Relaxed point defects in NbMg2Li3O6 (Fddd)

Each is one defect in a periodic cell, named by the atoms that it adds and removes. Nearby atoms may have rearranged, and its site needn't be the most stable one. Unless it was free, the lattice is the bulk crystal's, which may come from another functional.

One O vacancy (Li24Mg16Nb8O47), relaxed in HSE06:
95
Lattice="0 -4.3197 -8.8535 5.8706 -12.9591 -8.8535 -5.8706 -12.9591 -8.8535" pbc="T T T"
O 0.756 -27.175 -24.361
Mg -0.716 -26.998 -22.933
Li 0.747 -24.697 -21.566
O -2.259 -22.745 -21.36
O -0.638 -25.036 -20.022
Nb 2.236 -22.675 -19.938
Li -0.705 -22.592 -19.946
O -3.636 -20.685 -19.93
O 2.216 -20.694 -19.938
Mg 0.776 -24.837 -18.524
O 0.835 -22.757 -18.531
O -2.255 -22.602 -18.522
Mg -2.172 -20.524 -18.504
Mg 3.691 -20.529 -18.503
O 3.725 -18.501 -18.488
Li 0.759 -20.53 -18.361
Li -0.711 -22.678 -17.097
Li 2.215 -18.388 -17.088
Li -3.636 -18.35 -17.076
O 5.237 -16.281 -16.953
O 2.3 -20.615 -16.913
O -0.79 -20.438 -16.929
Mg -0.71 -18.358 -16.943
O -0.627 -16.276 -16.936
Nb -2.181 -20.513 -15.514
Li 0.755 -20.542 -15.512
O -2.181 -18.522 -15.518
O 3.693 -18.537 -15.509
O 0.761 -18.177 -15.519
Nb -5.124 -16.203 -15.515
Li -2.18 -16.199 -15.529
Nb 0.758 -16.195 -15.52
Li 3.687 -16.188 -15.51
O 0.757 -14.21 -15.515
O -0.79 -20.581 -14.11
O 2.303 -20.433 -14.092
Mg -3.649 -18.344 -14.086
Mg 2.23 -18.348 -14.09
O -3.738 -16.26 -14.101
O 2.145 -16.273 -14.103
O -0.629 -16.12 -14.103
O 5.228 -16.128 -14.117
Mg -0.702 -14.04 -14.086
Li -0.726 -18.326 -13.955
Li -3.569 -14.069 -14.011
Li 2.224 -14.042 -13.937
Li -2.193 -16.177 -12.659
Li 0.755 -11.879 -12.662
Li 3.712 -16.2 -12.635
O 0.84 -18.282 -12.511
Mg 0.76 -16.203 -12.521
O 0.681 -14.127 -12.504
O -2.101 -13.974 -12.501
O 3.77 -13.939 -12.499
Mg -2.181 -11.884 -12.51
Mg 3.693 -11.862 -12.526
O -2.256 -9.79 -12.503
O -0.707 -16.037 -11.088
Li 2.216 -14.075 -11.057
Nb -0.704 -14.044 -11.088
Nb 5.119 -14.002 -11.067
O -0.704 -12.071 -11.092
O -3.624 -11.69 -11.078
O 2.243 -11.694 -11.08
Nb 2.219 -9.705 -11.093
Li -0.708 -9.616 -11.084
Li -3.6 -14.086 -11.02
O -2.095 -14.126 -9.67
O -5.194 -13.952 -9.71
O 0.676 -13.964 -9.671
Mg 0.758 -11.874 -9.667
O 0.837 -9.793 -9.675
O -2.26 -9.641 -9.663
Li -2.168 -11.862 -9.515
Li 3.652 -11.83 -9.458
Li 0.737 -7.547 -9.539
Li -0.706 -9.712 -8.232
O -3.727 -11.802 -8.081
O 2.147 -11.786 -8.078
Mg -3.646 -9.726 -8.086
Mg 2.219 -9.706 -8.088
O 2.306 -7.632 -8.077
O -0.788 -7.486 -8.058
Mg -0.724 -5.404 -8.089
O -2.18 -9.554 -6.65
O 3.689 -9.538 -6.656
Nb -2.178 -7.558 -6.653
Li 0.755 -7.549 -6.662
O 0.758 -5.227 -6.67
O -0.793 -7.645 -5.235
O 2.304 -7.468 -5.244
Li -0.712 -5.392 -5.075
O 0.838 -5.302 -3.649
Mg 0.723 -3.193 -3.63
O -0.732 -3.097 -2.21
